Relaxed crystal structures

BaMnCl4 (Cmc21), relaxed in r2SCAN+U+rVV10:
{"group": "Cmc2_1", "cell": {"a": 5.101, "b": 17.957, "c": 6.925}, "sites": [["Ba", "4a", 0, 0.1495, 0], ["Mn", "4a", 0, 0.4088, 0.0581], ["Cl", "4a", 0, 0.0843, 0.5681], ["Cl", "4a", 0, 0.2929, 0.2624], ["Cl", "4a", 0, 0.332, 0.7673], ["Cl", "4a", 0, 0.4662, 0.4029]]}

Tl2NiMnCl6 (P4/mmm), relaxed in r2SCAN+U+rVV10:
{"group": "P4/mmm", "cell": {"a": 4.902, "c": 9.783}, "sites": [["Tl", "2h", 0.5, 0.5, 0.2593], ["Mn", "1a", 0, 0, 0], ["Ni", "1b", 0, 0, 0.5], ["Cl", "2f", 0, 0.5, 0], ["Cl", "2e", 0, 0.5, 0.5], ["Cl", "2g", 0, 0, 0.2594]]}

Tl2NiMnCl6 (P4/mmm), relaxed in r2SCAN+U+rVV10:
{"group": "P4/mmm", "cell": {"a": 6.914, "c": 4.902}, "sites": [["Tl", "2e", 0, 0.5, 0.5], ["Mn", "1a", 0, 0, 0], ["Ni", "1c", 0.5, 0.5, 0], ["Cl", "4j", 0.2558, 0.2558, 0], ["Cl", "1b", 0, 0, 0.5], ["Cl", "1d", 0.5, 0.5, 0.5]]}

Cs2MnPdCl6 (P4/mmm), relaxed in r2SCAN+U+rVV10:
{"group": "P4/mmm", "cell": {"a": 7.136, "c": 5.032}, "sites": [["Cs", "2e", 0, 0.5, 0.5], ["Mn", "1a", 0, 0, 0], ["Pd", "1c", 0.5, 0.5, 0], ["Cl", "4j", 0.249, 0.249, 0], ["Cl", "1b", 0, 0, 0.5], ["Cl", "1d", 0.5, 0.5, 0.5]]}

Rb2NiMnCl6 (P4/mmm), relaxed in r2SCAN+U+rVV10:
{"group": "P4/mmm", "cell": {"a": 6.956, "c": 4.936}, "sites": [["Rb", "2e", 0, 0.5, 0.5], ["Mn", "1a", 0, 0, 0], ["Ni", "1c", 0.5, 0.5, 0], ["Cl", "4j", 0.2558, 0.2558, 0], ["Cl", "1b", 0, 0, 0.5], ["Cl", "1d", 0.5, 0.5, 0.5]]}
